Relaxed structures: amorphous Al0.5In0.5O0.91N0.39 on GaN

The learned potential PET-MAD made the insulator by melting and quenching. DFT then relaxed each cell, the stacks only partly.

A periodic stack with two interfaces, and hydrogen caps where the channel is cut (Al28Ga120H18In28N144O57), relaxed in r2SCAN:
395
Lattice="9.5674 5.5237 0 -9.5674 5.5237 0 0 0 47.8797" pbc="T T T"
Ga 3.217 5.522 0.045
Ga 6.378 5.553 0.017
Ga 4.796 2.814 0.07
Ga -3.166 5.564 0.073
Ga -1.556 8.333 0.099
Ga 1.632 8.32 0.138
N 0.016 1.85 0.632
N -3.183 1.898 0.613
N 3.18 1.88 0.618
N -7.945 4.646 0.627
N -4.787 4.642 0.61
N -1.542 4.632 0.59
N 1.594 4.612 0.594
N 4.794 4.639 0.691
N 7.994 4.651 0.698
N -3.17 7.403 0.679
N 0.042 7.377 0.68
N 3.227 7.383 0.665
Ga 0.003 1.84 2.582
Ga 3.183 1.844 2.577
Ga -3.188 1.85 2.579
Ga -7.971 4.619 2.586
Ga -4.792 4.607 2.577
Ga -1.579 4.606 2.567
Ga 1.588 4.602 2.568
Ga 4.787 4.609 2.617
Ga 7.978 4.614 2.611
Ga -3.188 7.372 2.618
Ga 0.004 7.358 2.614
Ga 3.2 7.366 2.612
N 0 0 3.237
N -4.784 2.762 3.237
N -1.595 2.762 3.237
N 1.595 2.762 3.237
N 4.784 2.762 3.237
N -6.378 5.524 3.237
N -3.189 5.524 3.237
N 0 5.524 3.237
N 3.189 5.524 3.237
N 6.378 5.524 3.237
N -1.595 8.286 3.237
N 1.595 8.286 3.237
Ga 0 0 5.194
Ga -4.784 2.762 5.194
Ga -1.595 2.762 5.194
Ga 1.595 2.762 5.194
Ga 4.784 2.762 5.194
Ga -6.378 5.524 5.194
Ga -3.189 5.524 5.194
Ga 0 5.524 5.194
Ga 3.189 5.524 5.194
Ga 6.378 5.524 5.194
Ga -1.595 8.286 5.194
Ga 1.595 8.286 5.194
N -3.189 1.841 5.835
N 0 1.841 5.835
N 3.189 1.841 5.835
N -7.973 4.603 5.835
N -4.784 4.603 5.835
N -1.595 4.603 5.835
N 1.595 4.603 5.835
N 4.784 4.603 5.835
N 7.973 4.603 5.835
N -3.189 7.365 5.835
N 0 7.365 5.835
N 3.189 7.365 5.835
Ga -3.189 1.841 7.792
Ga 0 1.841 7.792
Ga 3.189 1.841 7.792
Ga -7.973 4.603 7.792
Ga -4.784 4.603 7.792
Ga -1.595 4.603 7.792
Ga 1.595 4.603 7.792
Ga 4.784 4.603 7.792
Ga 7.973 4.603 7.792
Ga -3.189 7.365 7.792
Ga 0 7.365 7.792
Ga 3.189 7.365 7.792
N 0 0 8.432
N -4.784 2.762 8.432
N -1.595 2.762 8.432
N 1.595 2.762 8.432
N 4.784 2.762 8.432
N -6.378 5.524 8.432
N -3.189 5.524 8.432
N 0 5.524 8.432
N 3.189 5.524 8.432
N 6.378 5.524 8.432
N -1.595 8.286 8.432
N 1.595 8.286 8.432
Ga 0 0 10.389
Ga -4.784 2.762 10.389
Ga -1.595 2.762 10.389
Ga 1.595 2.762 10.389
Ga 4.784 2.762 10.389
Ga -6.378 5.524 10.389
Ga -3.189 5.524 10.389
Ga 0 5.524 10.389
Ga 3.189 5.524 10.389
Ga 6.378 5.524 10.389
Ga -1.595 8.286 10.389
Ga 1.595 8.286 10.389
N -3.189 1.841 11.029
N 0 1.841 11.029
N 3.189 1.841 11.029
N -7.973 4.603 11.029
N -4.784 4.603 11.029
N -1.595 4.603 11.029
N 1.595 4.603 11.029
N 4.784 4.603 11.029
N 7.973 4.603 11.029
N -3.189 7.365 11.029
N 0 7.365 11.029
N 3.189 7.365 11.029
H -3.189 1.841 12.049
H 0 1.841 12.049
H 3.189 1.841 12.049
H -7.973 4.603 12.049
H -1.595 4.603 12.049
H 4.784 4.603 12.049
H -3.189 7.365 12.049
H 0 7.365 12.049
H 3.189 7.365 12.049
H -3.189 1.841 16.009
H 0 1.841 16.009
H 3.189 1.841 16.009
H -7.973 4.603 16.009
H -1.595 4.603 16.009
H 4.784 4.603 16.009
H -3.189 7.365 16.009
H 0 7.365 16.009
H 3.189 7.365 16.009
N -3.189 1.841 17.029
N 0 1.841 17.029
N 3.189 1.841 17.029
N -7.973 4.603 17.029
N -4.784 4.603 17.029
N -1.595 4.603 17.029
N 1.595 4.603 17.029
N 4.784 4.603 17.029
N 7.973 4.603 17.029
N -3.189 7.365 17.029
N 0 7.365 17.029
N 3.189 7.365 17.029
Ga 0 0 17.669
Ga -4.784 2.762 17.669
Ga -1.595 2.762 17.669
Ga 1.595 2.762 17.669
Ga 4.784 2.762 17.669
Ga -6.378 5.524 17.669
Ga -3.189 5.524 17.669
Ga 0 5.524 17.669
Ga 3.189 5.524 17.669
Ga 6.378 5.524 17.669
Ga -1.595 8.286 17.669
Ga 1.595 8.286 17.669
N 0 0 19.626
N -4.784 2.762 19.626
N -1.595 2.762 19.626
N 1.595 2.762 19.626
N 4.784 2.762 19.626
N -6.378 5.524 19.626
N -3.189 5.524 19.626
N 0 5.524 19.626
N 3.189 5.524 19.626
N 6.378 5.524 19.626
N -1.595 8.286 19.626
N 1.595 8.286 19.626
Ga -3.189 1.841 20.266
Ga 0 1.841 20.266
Ga 3.189 1.841 20.266
Ga -7.973 4.603 20.266
Ga -4.784 4.603 20.266
Ga -1.595 4.603 20.266
Ga 1.595 4.603 20.266
Ga 4.784 4.603 20.266
Ga 7.973 4.603 20.266
Ga -3.189 7.365 20.266
Ga 0 7.365 20.266
Ga 3.189 7.365 20.266
N -3.189 1.841 22.223
N 0 1.841 22.223
N 3.189 1.841 22.223
N -7.973 4.603 22.223
N -4.784 4.603 22.223
N -1.595 4.603 22.223
N 1.595 4.603 22.223
N 4.784 4.603 22.223
N 7.973 4.603 22.223
N -3.189 7.365 22.223
N 0 7.365 22.223
N 3.189 7.365 22.223
Ga 0 0 22.863
Ga -4.784 2.762 22.863
Ga -1.595 2.762 22.863
Ga 1.595 2.762 22.863
Ga 4.784 2.762 22.863
Ga -6.378 5.524 22.863
Ga -3.189 5.524 22.863
Ga 0 5.524 22.863
Ga 3.189 5.524 22.863
Ga 6.378 5.524 22.863
Ga -1.595 8.286 22.863
Ga 1.595 8.286 22.863
N 0 0 24.82
N -4.784 2.762 24.82
N -1.595 2.762 24.82
N 1.595 2.762 24.82
N 4.784 2.762 24.82
N -6.378 5.524 24.82
N -3.189 5.524 24.82
N 0 5.524 24.82
N 3.189 5.524 24.82
N 6.378 5.524 24.82
N -1.595 8.286 24.82
N 1.595 8.286 24.82
Ga -0.01 1.84 25.449
Ga -6.377 7.364 25.43
Ga 3.185 7.368 25.446
Ga -4.766 4.604 25.45
Ga -1.594 4.603 25.512
Ga 1.589 4.613 25.475
Ga 4.777 4.6 25.467
Ga -3.184 7.36 25.494
Ga -0.016 7.36 25.493
Ga 6.385 7.36 25.471
Ga -1.606 10.114 25.484
Ga 1.588 10.115 25.451
N -0.031 1.822 27.385
N -4.744 4.59 27.395
N 1.581 4.6 27.428
N 4.735 4.561 27.418
N -6.4 7.316 27.36
N -0.058 7.343 27.429
N 6.374 7.335 27.428
N 3.182 7.366 27.38
N -1.643 10.091 27.427
N 1.578 10.077 27.403
N -1.606 4.578 27.486
N -3.211 7.337 27.453
Ga 1.577 2.734 27.942
Ga -6.38 5.457 27.92
Ga 3.169 5.527 28.036
Ga -4.82 8.236 28.028
Ga 1.56 8.231 28.044
Ga 4.78 8.28 27.971
Ga -0.021 11.019 27.999
Ga -1.61 2.727 28.095
Ga 6.326 5.472 28.084
Ga -3.173 5.525 28.164
Ga -0.027 5.526 28.186
Ga -1.641 8.259 28.177
O 1.665 2.5 29.785
O -6.133 5.499 29.775
O -0.077 10.936 29.813
O -4.789 2.873 29.88
O 3.196 5.945 29.883
O 1.437 8.009 29.867
O -5.099 8.098 29.87
O -1.479 2.588 29.987
O -3.308 5.442 30.043
N 6.021 5.608 29.963
O -1.795 8.271 30.021
N 0.117 5.513 30.066
Al -6.503 7.136 30.374
Al -4.758 4.549 30.563
Al 4.666 6.747 30.577
Al 1.604 6.407 30.652
In 0.152 3.617 30.8
In 7.837 6.224 30.843
In 0.009 9.178 30.957
In 5.365 3.951 31.206
In -2.251 6.673 31.683
O -6.955 6.768 32.032
O 3.377 3.968 32.223
O -5.118 4.632 32.22
O 1.676 9.367 32.219
O 4.785 6.424 32.262
O 8.555 5.17 32.396
O 1.929 6.182 32.387
O -0.492 7.683 32.423
Al -6.74 5.051 32.636
O 0.612 3.301 32.807
N -3.342 8.41 32.766
Al 2.317 2.76 32.928
Al 3.532 5.603 33.185
N -2.253 5.324 33.44
In 1.36 7.841 33.609
In -1.537 9.187 33.704
In -0.39 4.759 34.084
Al 5.287 3.185 34.354
O -6.922 5.029 34.37
O 2.759 2.285 34.52
O 4.257 4.631 34.575
N 3.088 7.006 34.634
Al -3.204 5.705 35.025
O -4.43 7.036 35.03
N 0.003 8.647 35.1
Al -6.063 6.295 35.24
In 4.709 8.119 35.196
O -2.919 9.195 35.51
O -4.683 4.701 35.677
N 0.751 4.603 35.896
In 1.284 9.997 36.038
In 2.868 5.596 36.222
O -1.856 5.809 36.18
In 1.757 2.792 36.332
N -7.307 6.352 36.709
In -1.192 8.026 36.807
N -4.094 2.533 37.19
Al -0.533 5.158 37.184
N 3.379 3.776 37.349
In 5.476 3.761 37.27
Al -5.175 4.184 37.418
N 2.599 9.311 37.684
O -0.231 9.721 37.864
O 0 6.648 38.002
O -2.85 7.849 38.039
O -1.253 3.772 38.167
Al -2.998 3.511 38.464
N 3.266 6.322 38.502
Al 5.076 6.765 38.497
N -4.064 4.966 38.578
In -7.768 5.606 38.618
N 6 5.154 38.843
In 1.689 7.753 38.846
Al 2.847 4.565 38.937
In 8.134 5.324 39.14
O 1.131 4.332 39.212
N 0.152 1.291 39.348
Al -0.109 3.105 39.442
In -3.688 6.672 39.567
O -3.498 2.274 39.705
O 3.669 3.825 40.375
Al 5.43 4.292 40.467
O -7.09 5.162 40.632
O -3.384 8.266 40.828
O -0.892 3.831 40.905
In 0.111 5.665 40.944
N 1.007 7.628 40.954
N -0.96 10.416 41.259
In 0.785 0.563 41.399
O -4.344 5.381 41.389
Al 5.721 7.443 41.403
Al -5.824 4.466 41.638
O 4.021 8.16 41.598
O 1.26 2.6 41.678
Al 2.605 3.714 41.825
N 5.559 5.617 41.788
O 2.038 5.378 41.876
In -0.797 8.478 42.024
Al 2.511 7.12 42.065
O -1.592 6.505 42.235
O -2.204 1.941 42.261
Al -0.532 2.845 42.422
Al 7.378 5.629 42.418
Al -3.229 5.907 42.598
O -6.427 4.626 43.316
O -0.021 1.358 43.517
N 3.241 3.649 43.602
O -0.088 4.063 43.614
O -3.087 4.443 43.643
In 5.08 4.678 43.718
N 7.174 4.319 43.759
O -4.213 6.876 43.75
O 2.785 6.93 43.813
O 0.358 8.56 43.866
In 1.698 4.812 44.62
In -8.035 4.647 44.759
In -4.786 4.672 44.845
In 3.352 1.979 44.868
In -1.513 4.64 45.015
Al -0.027 1.802 45.241
In -3.025 7.7 45.168
Al 7.888 4.71 45.418
Al 3.188 7.323 45.441
Al 0.124 7.637 45.357
N 0.115 5.83 45.803
N -0.083 0.061 45.909
O 1.443 2.715 45.905
N -6.407 5.634 45.856
O -1.337 2.772 45.997
O 4.525 8.338 45.97
O 4.816 2.851 46.113
O 6.473 5.462 46.111
O -3.139 5.62 46.093
O 3.188 5.692 46.087
O 1.712 8.221 46.093
N -1.359 8.462 46.098
Ga 0.009 0.006 47.832
Ga 1.581 2.776 47.835
Ga -6.375 5.583 47.771
Ga 0.052 5.587 47.752
Ga -4.771 2.803 47.861
Ga -1.567 2.769 47.862
